Relaxed point defects in ZnAsSr2CaGaO4 (P21/m)

Each is one defect in a periodic cell, named by the atoms that it adds and removes. Nearby atoms may have rearranged, and its site needn't be the most stable one. Unless it was free, the lattice is the bulk crystal's, which may come from another functional.

Sr in place of one O atom (As10Ca10Ga10O39Sr21Zn10, charge +2), loosely relaxed in r2SCAN:
100
Lattice="-3.8828 -7.7311 -0.0139 7.7657 -3.8655 0.0278 -0.0341 -3.8655 20.9814" pbc="T T T"
Zn 0.957 -8.661 0.034
Zn -0.981 -6.726 0.024
Zn 0.963 -4.793 0.015
Zn -0.978 -2.859 0.027
Zn 2.908 -2.856 0.033
Zn 0.969 -0.921 0.029
Zn 2.911 -10.588 0.065
Zn 4.85 -8.655 0.068
Zn 2.907 -6.719 0.057
Zn 4.851 -4.789 0.059
As -2.916 -6.732 1.621
As 0.952 -6.724 1.616
As 0.962 -2.86 1.605
As 4.842 -6.718 1.655
As 4.836 -2.856 1.651
Sr 2.879 -8.655 3.214
Sr -0.974 -4.792 3.204
Sr 2.87 -4.778 3.23
Sr 6.795 -4.808 3.25
Sr -0.99 -8.667 3.25
O 2.894 -10.596 4.891
O -2.932 -8.694 4.939
O 4.816 -8.673 4.889
O -1.004 -6.724 4.902
O 2.863 -6.72 4.91
O 0.939 -4.77 4.926
O 4.831 -4.797 4.854
O -0.979 -2.867 4.932
O 0.947 -8.64 4.959
O 2.885 -2.863 4.965
Ga 0.948 -10.6 5.207
Ga 4.823 -10.642 5.229
Ga 4.827 -6.721 5.172
Ga 0.929 -6.685 5.266
Ga 0.956 -2.871 5.334
Sr 2.905 -8.677 6.716
Sr -1.141 -4.78 6.686
Sr -0.919 -8.67 6.845
Sr 2.998 -4.854 6.793
Sr 6.702 -4.782 6.848
O 0.978 -10.639 7.092
O 4.814 -10.618 7.146
O 4.798 -6.726 7.063
O 0.879 -6.596 7.18
O 0.945 -2.877 7.296
Ca 0.822 -4.384 9.061
Ca 1.115 -10.536 9.349
Ca 4.774 -9.999 9.291
O 2.878 -8.831 9.322
Ca 1.286 -7.263 9.332
Ca 4.855 -6.568 9.344
O 2.831 -5.343 9.329
O -1.384 -4.612 9.3
O 2.539 -12.478 9.415
O -0.516 -8.774 9.378
Sr -2.891 -9.296 9.686
O 0.915 -3.462 11.19
Ca 2.674 -5.097 11.643
Ca 2.309 -12.355 11.744
O 1.125 -10.391 11.717
Ca -0.414 -8.605 11.709
Ca 6.613 -8.254 11.673
O 1.237 -6.995 11.661
O 4.842 -6.627 11.712
Ca 2.86 -8.636 11.751
O 2.876 -12.527 13.911
O -0.941 -8.682 13.896
O 2.857 -4.788 13.908
O -0.993 -4.739 13.877
O 2.946 -8.677 13.966
Sr -2.906 -10.572 14.134
Sr 0.962 -6.714 14.245
Sr 0.955 -10.568 14.269
Sr 4.853 -10.622 14.26
Sr 4.799 -6.716 14.262
Ga 2.885 -12.532 15.804
Ga -0.983 -8.658 15.793
Ga 2.902 -8.66 15.849
Ga 6.77 -8.638 15.804
Ga 2.884 -4.778 15.809
O 0.939 -12.516 16.13
O 4.839 -12.523 16.105
O -0.997 -10.584 16.136
O -0.99 -6.719 16.105
O 0.939 -4.778 16.112
O 2.897 -10.603 16.169
O 0.954 -8.657 16.154
O 4.841 -8.657 16.171
O 2.88 -6.715 16.159
O 6.771 -6.714 16.17
Sr -2.945 -10.587 17.773
Sr 0.943 -10.594 17.816
Sr 4.834 -10.593 17.817
Sr 0.937 -6.714 17.804
Sr 4.825 -6.715 17.824
As -1.007 -12.518 19.42
As -1.014 -8.658 19.428
As 2.885 -8.66 19.442
As 2.884 -12.521 19.464
As 6.758 -8.649 19.468

Sr in place of one O atom (As10Ca10Ga10O39Sr21Zn10, charge +4), loosely relaxed in r2SCAN:
100
Lattice="-3.8828 -7.7311 -0.0139 7.7657 -3.8655 0.0278 -0.0341 -3.8655 20.9814" pbc="T T T"
As 0.967 -6.759 1.549
As -2.923 -6.766 1.558
As 4.836 -6.761 1.563
As 0.967 -2.902 1.556
As 4.842 -2.907 1.564
Sr -0.975 -8.706 3.168
Sr 2.899 -8.694 3.184
Sr -0.98 -4.822 3.174
Sr 2.906 -4.833 3.225
Sr 6.779 -4.843 3.236
O -2.919 -8.705 4.838
O 0.957 -8.696 4.845
O -0.982 -6.763 4.828
O 2.894 -10.633 4.879
O 4.841 -8.696 4.857
O 2.901 -6.767 4.911
O 0.955 -4.827 4.882
O 4.843 -4.841 4.916
O -0.982 -2.912 4.893
O 2.9 -2.896 4.893
Ga -2.93 -6.776 5.128
Ga 0.956 -10.636 5.194
Ga 0.957 -6.759 5.178
Ga 4.845 -6.768 5.233
Ga 0.959 -2.896 5.209
Sr -0.969 -8.672 6.693
Sr 2.897 -8.707 6.692
Sr -0.995 -4.857 6.702
Sr 6.778 -4.865 6.842
Sr 2.911 -4.825 6.81
O 0.926 -10.579 7.094
O 4.879 -10.622 7.055
O 0.879 -6.783 7.081
O 0.948 -2.871 7.124
O 4.858 -6.828 7.151
Ca 4.8 -10.77 9.204
Ca 1.325 -10.53 9.257
O 2.772 -8.609 9.34
Ca 1.225 -6.787 9.256
O 2.594 -4.883 9.328
Ca 1.319 -2.869 9.318
O 2.971 -12.133 9.419
Ca 4.613 -7.144 9.367
O -1.245 -8.535 9.801
O -1.595 -5.097 9.957
Ca 2.41 -12.374 11.613
O 1.139 -10.514 11.632
O 1.273 -6.855 11.649
O 4.832 -6.435 11.603
Ca 2.755 -5.122 11.62
O 1.116 -3.181 11.628
Ca -0.909 -9.683 11.741
Ca 2.616 -8.648 11.695
Ca 6.748 -7.688 11.738
Sr -1.018 -6.77 11.664
O -1.045 -8.582 13.733
O -1.083 -4.957 13.701
O 2.888 -12.542 13.85
O 2.919 -8.716 13.92
O 2.931 -4.795 13.885
Sr -2.921 -10.632 14.224
Sr 4.729 -6.73 14.232
Sr 1.008 -10.65 14.294
Sr 1.034 -6.757 14.275
Sr 4.724 -10.628 14.395
Ga -1.005 -8.669 15.709
Ga 6.742 -8.714 15.709
Ga 2.869 -12.595 15.778
Ga 2.879 -8.687 15.838
Ga 2.886 -4.802 15.789
O -1.006 -10.594 16.04
O 0.924 -8.684 16.047
O 6.752 -6.794 16.016
O 0.918 -4.822 16.018
O 0.942 -12.561 16.101
O 4.816 -12.564 16.079
O 2.876 -10.637 16.132
O 4.825 -8.705 16.106
O -1.015 -6.76 16.059
O 2.872 -6.747 16.114
Sr -2.957 -10.628 17.757
Sr 0.925 -10.622 17.801
Sr 4.826 -10.637 17.843
Sr 4.825 -6.769 17.8
Sr 0.912 -6.748 17.79
As -1.016 -12.556 19.364
As 2.875 -12.571 19.378
As -1.014 -8.698 19.378
As 2.866 -8.69 19.361
As 6.76 -8.691 19.404
Zn 2.877 -14.494 20.989
Zn 0.928 -12.564 20.951
Zn 4.811 -12.568 20.979
Zn -1.016 -10.63 20.973
Zn 2.87 -10.627 20.963
Zn 0.93 -8.691 20.952
Zn 4.807 -8.7 20.959
Zn -1.009 -6.76 20.975
Zn 2.872 -6.767 20.972
Zn 0.925 -4.829 20.967

Sr in place of one O atom (As10Ca10Ga10O39Sr21Zn10, charge +3, atomic moments summing to 0.2 μB), loosely relaxed in r2SCAN:
100
Lattice="-3.8828 -7.7311 -0.0139 7.7657 -3.8655 0.0278 -0.0341 -3.8655 20.9814" pbc="T T T"
Zn -0.98 -2.896 -0.005
As -2.925 -6.768 1.566
As 0.962 -6.76 1.558
As 4.834 -6.762 1.578
As 0.961 -2.904 1.567
As 4.837 -2.905 1.577
Sr -0.983 -8.703 3.174
Sr 2.895 -8.695 3.182
Sr -0.982 -4.828 3.184
Sr 2.9 -4.834 3.215
Sr 6.778 -4.841 3.231
O 0.952 -8.694 4.846
O 2.888 -10.632 4.886
O -2.926 -8.704 4.852
O 4.836 -8.699 4.865
O -0.987 -6.765 4.854
O 2.899 -6.768 4.907
O 0.954 -4.831 4.889
O 4.839 -4.84 4.913
O -0.984 -2.914 4.895
O 2.892 -2.897 4.89
Ga 0.947 -10.631 5.19
Ga 4.831 -10.64 5.173
Ga 0.953 -6.76 5.185
Ga 4.845 -6.771 5.229
Ga 0.954 -2.899 5.211
Sr -0.979 -8.667 6.73
Sr 2.897 -8.708 6.697
Sr -1.001 -4.862 6.753
Sr 6.771 -4.863 6.839
Sr 2.914 -4.826 6.794
O 0.911 -10.574 7.089
O 4.863 -10.619 7.074
O 0.897 -6.787 7.087
O 4.85 -6.819 7.145
O 0.946 -2.883 7.125
Ca 4.736 -10.736 9.241
Ca 1.28 -10.551 9.259
O 2.805 -8.628 9.326
Ca 1.265 -6.793 9.263
O 2.633 -4.884 9.317
Ca 1.307 -2.908 9.317
O 2.92 -12.152 9.365
Ca 4.646 -7.106 9.365
O -1.225 -8.531 9.739
O -1.454 -5.012 9.832
Ca 2.496 -12.314 11.616
O 1.082 -10.541 11.625
O 1.308 -6.866 11.637
Sr -1.011 -6.707 11.566
O 4.881 -6.406 11.597
Ca 2.802 -5.115 11.623
O 1.136 -3.172 11.63
Ca -0.928 -9.62 11.729
Ca 2.637 -8.707 11.697
Ca 6.767 -7.662 11.725
O -1.052 -4.927 13.698
O -1.017 -8.6 13.751
O 2.857 -12.573 13.871
O 2.881 -8.702 13.93
O 2.929 -4.815 13.892
Sr -2.92 -10.644 14.231
Sr 4.737 -6.727 14.228
Sr 0.988 -10.654 14.29
Sr 4.716 -10.634 14.341
Sr 1.03 -6.771 14.251
Ga -1.006 -8.671 15.712
Ga 6.742 -8.719 15.702
Ga 2.863 -12.6 15.788
Ga 2.873 -8.69 15.838
Ga 2.878 -4.814 15.794
O -1.012 -10.603 16.045
O 6.751 -6.8 16.039
O 0.916 -4.83 16.024
O 0.934 -12.567 16.116
O 4.814 -12.568 16.07
O 2.87 -10.641 16.125
O 0.918 -8.689 16.071
O 4.821 -8.706 16.087
O -1.018 -6.76 16.053
O 2.867 -6.753 16.127
Sr -2.961 -10.634 17.763
Sr 0.92 -10.626 17.807
Sr 4.822 -10.637 17.828
Sr 0.906 -6.753 17.795
Sr 4.821 -6.777 17.806
As -1.02 -12.563 19.37
As 2.872 -12.571 19.385
As -1.023 -8.699 19.382
As 2.864 -8.695 19.369
As 6.755 -8.695 19.411
Zn 2.873 -14.496 20.989
Zn 0.924 -12.566 20.967
Zn 4.805 -12.568 20.993
Zn -1.021 -10.635 20.97
Zn 2.867 -10.629 20.966
Zn 0.923 -8.693 20.962
Zn 4.803 -8.701 20.978
Zn 2.868 -6.771 20.974
Zn 0.924 -4.833 20.979

Sr in place of one As atom (As9Ca10Ga10O40Sr21Zn10, charge +1), loosely relaxed in r2SCAN:
100
Lattice="-3.8828 -7.7311 -0.0139 7.7657 -3.8655 0.0278 -0.0341 -3.8655 20.9814" pbc="T T T"
Zn 0.931 -8.734 0.02
Zn 2.848 -6.825 0.033
As 0.984 -2.783 1.528
As 4.826 -7.071 1.574
As 0.668 -6.742 1.579
As 4.954 -2.973 1.598
Sr -2.568 -6.455 2.193
Sr 2.912 -4.863 3.282
Sr 6.709 -4.898 3.334
Sr -0.855 -8.893 3.359
Sr 2.7 -8.576 3.364
Sr -0.711 -4.55 3.416
O -0.976 -6.712 4.646
O 4.849 -8.685 4.653
O -2.879 -8.692 4.766
O 2.884 -10.628 4.854
O 4.827 -4.879 4.901
O 0.927 -8.706 5.007
O 2.839 -6.762 4.962
O 1.013 -4.765 5.008
O 2.94 -2.944 4.963
O -0.957 -2.845 5.044
Ga -2.91 -6.749 5.203
Ga 0.979 -10.675 5.291
Ga 4.813 -6.798 5.256
Ga 0.9 -6.732 5.267
Ga 1.012 -2.835 5.342
Sr -0.954 -8.69 6.948
Sr 2.882 -8.706 6.926
Sr 2.904 -4.852 6.918
Sr -0.983 -4.795 6.949
Sr 6.79 -4.83 6.951
O 4.875 -10.585 7.096
O 4.775 -6.859 7.128
O 0.811 -6.734 7.135
O 0.979 -10.687 7.154
O 0.987 -2.787 7.194
O 2.628 -12.586 9.346
O 2.633 -8.691 9.334
O 2.643 -4.852 9.348
O -1.248 -4.834 9.344
Ca 1.141 -10.631 9.408
Ca 5.036 -10.622 9.41
O -1.185 -8.666 9.358
Ca 1.103 -6.771 9.399
Ca 4.978 -6.764 9.408
Ca 1.155 -2.895 9.432
Ca 2.712 -12.566 11.624
Ca -1.156 -8.684 11.637
Ca 2.728 -8.699 11.618
Ca 2.702 -4.869 11.628
Ca -1.184 -4.828 11.618
O 1.225 -10.629 11.654
O 5.094 -10.621 11.656
O 1.169 -6.784 11.651
O 5.047 -6.76 11.657
O 1.226 -2.9 11.665
O 2.924 -8.696 13.849
O -0.979 -4.824 13.848
O 2.921 -12.588 13.861
O -0.972 -8.71 13.878
O 2.92 -4.838 13.863
Sr -2.925 -10.634 14.095
Sr 0.948 -10.632 14.105
Sr 4.829 -10.645 14.118
Sr 0.94 -6.772 14.11
Sr 4.827 -6.772 14.117
Ga 2.889 -12.581 15.73
Ga 2.896 -8.703 15.716
Ga -1 -4.84 15.719
Ga 2.899 -4.838 15.733
Ga -0.987 -8.702 15.759
O 0.956 -12.577 16.074
O 4.824 -12.582 16.102
O -0.99 -10.643 16.102
O 2.886 -10.641 16.078
O 0.97 -8.702 16.065
O 4.821 -8.707 16.089
O -0.999 -6.762 16.06
O 2.897 -6.77 16.092
O 6.765 -6.781 16.128
O 0.952 -4.831 16.064
Sr -2.95 -10.649 17.674
Sr 0.954 -10.646 17.675
Sr 4.802 -10.642 17.689
Sr 4.824 -6.788 17.704
Sr 0.967 -6.744 17.663
As -0.919 -8.619 19.144
As 6.705 -8.752 19.349
As -1.001 -12.623 19.364
As 2.813 -12.591 19.415
As 2.875 -8.745 19.471
Zn -1.122 -10.558 20.641
Zn 4.897 -12.687 20.658
Zn 0.879 -8.704 20.925
Zn -1.001 -6.8 20.886
Zn 0.862 -4.698 20.925
Zn 3.016 -14.587 20.989
Zn 4.834 -8.783 20.986
Zn 2.887 -6.777 20.977

Sr in place of one As atom (As9Ca10Ga10O40Sr21Zn10, charge -1), loosely relaxed in r2SCAN:
100
Lattice="-3.8828 -7.7311 -0.0139 7.7657 -3.8655 0.0278 -0.0341 -3.8655 20.9814" pbc="T T T"
Zn 0.98 -8.701 0.03
Zn 2.935 -2.832 0.09
As 4.819 -6.869 1.512
As 0.789 -6.723 1.545
As 0.891 -2.756 1.515
As 4.998 -2.939 1.584
Sr -2.277 -7.402 1.793
Sr 2.881 -4.883 3.278
Sr 2.939 -8.74 3.399
Sr 6.742 -4.896 3.406
Sr -0.969 -4.744 3.391
Sr -0.684 -8.942 3.54
O -2.816 -8.876 4.785
O -0.803 -6.817 4.823
Ga -2.91 -6.799 4.898
O 2.864 -6.771 4.916
O 4.813 -4.902 4.87
O 0.97 -4.803 4.91
O 4.84 -8.57 5.038
O 2.972 -3.014 5.038
O -0.979 -2.887 5.026
O 2.806 -10.734 5.075
O 1.048 -8.78 5.11
Ga 1.01 -6.763 5.312
Ga 0.979 -2.948 5.324
Ga 0.968 -10.749 5.422
Ga 4.824 -6.725 5.368
Sr 2.974 -8.775 6.881
Sr -0.994 -8.663 6.897
Sr -1.031 -4.898 6.864
Sr 6.879 -4.837 6.931
O 4.908 -10.697 6.997
Sr 2.876 -4.849 6.993
O 0.93 -6.72 7.186
O 4.75 -6.675 7.236
O 0.966 -2.894 7.198
O 0.888 -10.781 7.274
O -1.328 -4.849 9.337
O 2.811 -12.564 9.39
Ca 4.974 -10.652 9.354
Ca 1.193 -10.64 9.432
O 2.664 -8.755 9.357
O -1.206 -8.638 9.363
Ca 1.125 -6.804 9.397
Ca 5.07 -6.766 9.416
O 2.568 -4.835 9.414
Ca 1.134 -2.834 9.412
Ca 2.775 -12.564 11.647
Ca 2.736 -8.71 11.62
Ca -1.18 -8.637 11.63
Ca -1.219 -4.849 11.607
Ca 2.645 -4.82 11.635
O 1.255 -10.622 11.682
O 5.049 -10.619 11.664
O 1.13 -6.771 11.667
O 5.089 -6.759 11.673
O 1.186 -2.84 11.676
O 2.917 -8.659 13.839
O 2.906 -12.556 13.876
O -0.99 -8.682 13.877
O -1.002 -4.789 13.854
O 2.897 -4.784 13.858
Sr -2.951 -10.594 14.115
Sr 0.931 -10.599 14.11
Sr 4.817 -10.609 14.139
Sr 0.916 -6.738 14.12
Sr 4.821 -6.735 14.118
Ga 2.865 -12.542 15.747
Ga 2.879 -8.657 15.708
Ga 2.874 -4.784 15.73
Ga -1.004 -8.662 15.77
Ga 6.736 -8.66 15.771
O 0.96 -8.657 16.033
O -1.026 -6.725 16.017
O 0.93 -4.775 16.049
O 0.927 -12.52 16.061
O 4.8 -12.549 16.079
O -1.01 -10.597 16.102
O 2.857 -10.6 16.051
O 4.785 -8.661 16.072
O 2.874 -6.714 16.061
O 6.734 -6.734 16.123
Sr 0.952 -6.694 17.643
Sr -2.98 -10.594 17.726
Sr 0.946 -10.583 17.687
Sr 4.728 -10.63 17.688
Sr 4.781 -6.702 17.717
As -0.959 -8.525 19.039
As 6.55 -8.732 19.135
As -1.039 -12.53 19.414
As 2.826 -12.547 19.392
As 2.865 -8.612 19.43
Zn -0.943 -10.352 20.529
Zn 0.661 -4.934 20.534
Zn -1.134 -6.8 20.79
Zn 4.817 -8.689 20.946
Zn 0.898 -8.589 20.906
Zn 3.086 -14.6 20.959
Zn 4.893 -12.772 20.965
Zn 2.833 -10.624 20.95

Sr in place of one As atom (As9Ca10Ga10O40Sr21Zn10, charge -3), loosely relaxed in r2SCAN:
100
Lattice="-3.8828 -7.7311 -0.0139 7.7657 -3.8655 0.0278 -0.0341 -3.8655 20.9814" pbc="T T T"
Zn 3.162 -10.553 0.434
Zn 4.881 -8.871 0.588
As 0.847 -2.766 1.416
As 0.773 -6.703 1.526
As 4.83 -6.583 1.536
As 4.789 -2.855 1.541
Sr -2.234 -7.517 1.923
Sr 2.844 -4.851 3.219
Sr 2.977 -8.703 3.325
Sr 6.709 -4.805 3.332
Sr -1.004 -4.721 3.313
Sr -0.612 -8.943 3.568
O -2.802 -8.862 4.719
O -0.79 -6.8 4.849
Ga -2.905 -6.769 4.876
O 2.871 -6.734 4.941
O 4.807 -4.867 4.863
O 0.953 -4.775 4.905
O 4.844 -8.54 5.046
O 6.783 -6.713 5.035
O 2.821 -10.714 5.088
O 2.977 -2.985 5.1
O 1.077 -8.765 5.168
Ga 1.023 -6.738 5.308
Ga 4.833 -6.69 5.346
Ga 0.968 -2.92 5.29
Ga 0.982 -10.739 5.431
Sr -1.021 -4.88 6.826
Sr 2.995 -8.752 6.856
Sr -0.989 -8.646 6.888
Sr 6.887 -4.826 6.91
O 4.917 -10.688 7.01
Sr 2.873 -4.83 6.966
O 0.935 -6.684 7.194
O 4.772 -6.644 7.233
O 0.949 -2.859 7.183
O 0.916 -10.795 7.29
Ca 5.002 -10.653 9.346
O -1.304 -4.847 9.336
O 2.827 -12.56 9.389
Ca 1.217 -10.623 9.43
O -1.193 -8.652 9.366
O 2.695 -8.738 9.362
Ca 1.128 -6.788 9.394
Ca 5.08 -6.783 9.408
O 2.561 -4.832 9.419
Ca 1.139 -2.843 9.403
O 5.078 -10.633 11.648
Ca -1.173 -8.66 11.647
Ca 2.723 -8.706 11.641
Ca -1.204 -4.865 11.626
Ca 2.761 -12.584 11.652
O 1.239 -10.635 11.675
O 1.149 -6.785 11.665
O 5.085 -6.769 11.665
Ca 2.644 -4.827 11.658
O 1.184 -2.86 11.669
O 2.943 -8.698 13.83
O 2.92 -12.575 13.851
O -0.986 -8.738 13.878
O -0.996 -4.82 13.856
O 2.898 -4.813 13.875
Sr -2.937 -10.634 14.15
Sr 0.931 -10.628 14.145
Sr 4.84 -10.646 14.162
Sr 0.923 -6.766 14.156
Sr 4.828 -6.769 14.151
Ga 2.875 -12.57 15.731
Ga 2.892 -8.7 15.717
Ga -0.991 -8.709 15.804
Ga 6.745 -8.708 15.802
Ga 2.883 -4.828 15.779
O 0.954 -12.557 16.025
O 4.797 -12.583 16.046
O 2.868 -10.638 16.04
O 0.981 -8.702 15.987
O 4.797 -8.705 16.045
O -1.018 -6.776 15.968
O 2.888 -6.765 16.028
O 0.931 -4.824 16.031
O -0.999 -10.64 16.09
O 6.738 -6.765 16.074
Sr 4.731 -10.68 17.718
Sr -3.003 -10.611 17.723
Sr 0.962 -10.639 17.74
Sr 0.956 -6.747 17.673
Sr 4.808 -6.744 17.724
As 6.602 -8.77 19.042
As -0.967 -8.609 18.992
As -1.016 -12.582 19.207
As 2.846 -8.667 19.4
As 2.893 -12.614 19.507
Zn -1.308 -10.416 20.473
Zn 0.669 -4.628 20.481
Zn -1.131 -6.795 20.714
Zn 4.892 -8.553 20.847
Zn 0.863 -12.505 20.927
Zn 0.816 -8.679 20.861
Zn 2.785 -6.669 20.931
Zn 2.865 -10.636 20.962

Sr in place of one As atom (As9Ca10Ga10O40Sr21Zn10, charge +2, atomic moments summing to 0.6 μB), relaxed in r2SCAN:
100
Lattice="-3.8828 -7.7311 -0.0139 7.7657 -3.8655 0.0278 -0.0341 -3.8655 20.9814" pbc="T T T"
Zn 0.941 -8.722 0.009
Zn 2.852 -6.817 0.017
As 4.808 -7.076 1.577
As 0.667 -6.728 1.582
As 4.997 -2.967 1.599
As 0.998 -2.685 1.553
Sr -2.607 -6.542 2.263
Sr 2.91 -4.857 3.281
Sr 6.673 -4.927 3.34
Sr -0.825 -8.899 3.358
Sr 2.699 -8.565 3.353
Sr -0.726 -4.565 3.39
O 4.844 -8.713 4.644
O -1.001 -6.721 4.644
O -2.885 -8.666 4.724
O 2.911 -10.633 4.796
O 2.841 -6.758 4.942
O 4.821 -4.886 4.902
O 0.937 -8.703 5.008
O 1.009 -4.769 4.978
O -0.965 -2.855 5.025
O 2.945 -2.943 4.953
Ga 0.996 -10.679 5.289
Ga 4.851 -10.616 5.278
Ga 4.808 -6.811 5.265
Ga 0.895 -6.729 5.273
Ga 1.011 -2.828 5.319
Sr 2.903 -4.848 6.918
Sr -0.939 -8.707 6.97
Sr 2.865 -8.697 6.954
Sr -0.968 -4.784 6.968
Sr 6.778 -4.847 6.974
O 1.008 -10.688 7.143
O 4.859 -10.596 7.115
O 4.774 -6.875 7.125
O 0.808 -6.73 7.13
O 0.985 -2.781 7.166
O 2.621 -12.596 9.346
O 2.621 -8.686 9.338
O -1.235 -4.832 9.343
O 2.643 -4.849 9.339
Ca 1.126 -10.643 9.419
Ca 5.046 -10.621 9.421
O -1.199 -8.677 9.351
Ca 1.091 -6.765 9.413
Ca 4.973 -6.767 9.42
Ca 1.146 -2.899 9.428
Ca 2.705 -12.577 11.626
Ca -1.151 -8.692 11.628
Ca 2.716 -8.698 11.622
Ca 2.713 -4.858 11.627
Ca -1.173 -4.831 11.62
O 1.224 -10.637 11.654
O 5.093 -10.626 11.654
O 1.181 -6.768 11.652
O 5.05 -6.773 11.659
O 1.215 -2.896 11.658
O 2.922 -12.585 13.863
O -0.971 -8.708 13.866
O 2.918 -8.701 13.854
O -0.971 -4.833 13.851
O 2.916 -4.838 13.865
Sr -2.929 -10.639 14.087
Sr 0.948 -10.637 14.097
Sr 4.828 -10.643 14.109
Sr 0.942 -6.772 14.102
Sr 4.826 -6.775 14.112
Ga 2.889 -12.579 15.728
Ga -0.991 -8.704 15.735
Ga 2.893 -8.706 15.717
Ga -0.995 -4.845 15.717
Ga 2.898 -4.84 15.731
O 0.954 -12.577 16.081
O 4.827 -12.578 16.112
O -0.994 -10.64 16.105
O 2.886 -10.64 16.091
O 0.961 -8.703 16.078
O 4.826 -8.711 16.095
O -0.998 -6.77 16.083
O 2.896 -6.775 16.1
O 6.77 -6.781 16.132
O 0.954 -4.837 16.083
Sr -2.947 -10.647 17.656
Sr 0.949 -10.638 17.659
Sr 4.804 -10.637 17.678
Sr 0.966 -6.759 17.655
Sr 4.827 -6.793 17.684
As -0.932 -8.624 19.238
As -0.976 -12.623 19.339
As 2.811 -12.568 19.386
As 6.714 -8.75 19.361
As 2.873 -8.728 19.492
Zn 4.849 -12.681 20.683
Zn -1.114 -10.597 20.66
Zn 0.901 -4.695 20.833
Zn 3.019 -14.544 20.92
Zn -1.007 -6.781 20.928
Zn 4.838 -8.766 20.988
Zn 0.901 -8.667 20.974
Zn 2.905 -6.758 20.986

Sr in place of one Ga atom (As10Ca10Ga9O40Sr21Zn10, charge -1), relaxed in r2SCAN:
100
Lattice="-3.8828 -7.7311 -0.0139 7.7657 -3.8655 0.0278 -0.0341 -3.8655 20.9814" pbc="T T T"
As 4.825 -6.752 1.502
As 0.978 -6.741 1.49
As 0.992 -2.912 1.492
As 4.838 -2.924 1.504
As -2.917 -6.766 1.555
Sr -0.879 -8.759 3.219
Sr 2.805 -8.632 3.241
Sr 6.716 -4.933 3.25
Sr -0.916 -4.743 3.217
Sr 2.902 -4.833 3.292
O -2.882 -8.977 4.537
O 2.618 -10.679 4.596
O 4.805 -8.418 4.574
O -0.716 -6.722 4.618
O 2.821 -6.725 4.944
O 4.793 -4.91 4.932
O 0.995 -4.755 4.907
O 2.969 -2.935 4.935
Sr -2.936 -6.767 5.012
O 0.96 -8.7 5.074
O -0.989 -2.895 5.089
Ga 0.923 -10.656 5.271
Ga 0.986 -6.749 5.283
Ga 4.818 -6.74 5.296
Ga 0.968 -2.924 5.267
Sr -0.937 -8.74 6.891
Sr 2.872 -8.707 6.947
Sr -0.954 -4.786 6.885
Sr 2.898 -4.838 6.895
Sr 6.766 -4.836 6.968
O 0.97 -10.698 7.174
O 4.738 -6.854 7.191
O 0.847 -6.68 7.176
O 1.008 -2.838 7.168
O 4.682 -10.643 7.33
O 2.56 -12.647 9.397
Ca 1.09 -10.611 9.415
Ca 5.168 -10.645 9.449
O -1.138 -8.741 9.38
O 2.564 -8.626 9.394
Ca 4.984 -6.781 9.423
Ca 1.104 -6.726 9.408
O -1.128 -4.824 9.38
O 2.651 -4.819 9.396
Ca 1.142 -2.938 9.408
Ca 2.671 -12.587 11.646
Ca 2.688 -8.659 11.649
O 1.192 -10.625 11.691
O 5.152 -10.641 11.72
Ca -1.148 -8.732 11.655
O 5.042 -6.793 11.705
O 1.19 -6.727 11.701
Ca -1.138 -4.829 11.658
Ca 2.709 -4.838 11.663
O 1.194 -2.905 11.689
O 2.916 -12.571 13.897
O -0.953 -8.71 13.895
O 2.914 -8.698 13.904
O -0.957 -4.823 13.899
O 2.925 -4.831 13.907
Sr -2.927 -10.631 14.14
Sr 0.96 -10.632 14.154
Sr 4.843 -10.632 14.159
Sr 0.952 -6.762 14.161
Sr 4.832 -6.774 14.17
Ga 2.899 -12.565 15.78
Ga -0.982 -8.704 15.774
Ga 2.899 -8.699 15.789
Ga -0.982 -4.83 15.778
Ga 2.902 -4.834 15.786
O 0.959 -12.566 16.103
O 4.842 -12.566 16.106
O -0.986 -10.634 16.114
O 2.896 -10.635 16.12
O 0.957 -8.7 16.107
O 4.842 -8.698 16.112
O -0.986 -6.767 16.107
O 2.895 -6.765 16.124
O 6.779 -6.764 16.141
O 0.959 -4.833 16.102
Sr -2.932 -10.63 17.73
Sr 0.949 -10.636 17.746
Sr 0.948 -6.764 17.746
Sr 4.836 -10.635 17.753
Sr 4.835 -6.762 17.76
As -1.004 -12.551 19.334
As 2.894 -12.577 19.35
As -1.011 -8.704 19.334
As 2.885 -8.7 19.293
As 6.78 -8.69 19.36
Zn 0.937 -12.565 20.92
Zn 2.868 -10.622 20.9
Zn 0.946 -8.684 20.888
Zn 4.81 -8.709 20.899
Zn -1.003 -6.761 20.919
Zn 2.889 -6.776 20.904
Zn 2.892 -14.499 20.967
Zn 4.819 -12.577 20.972
Zn -1.017 -10.628 20.953
Zn 0.94 -4.821 20.952
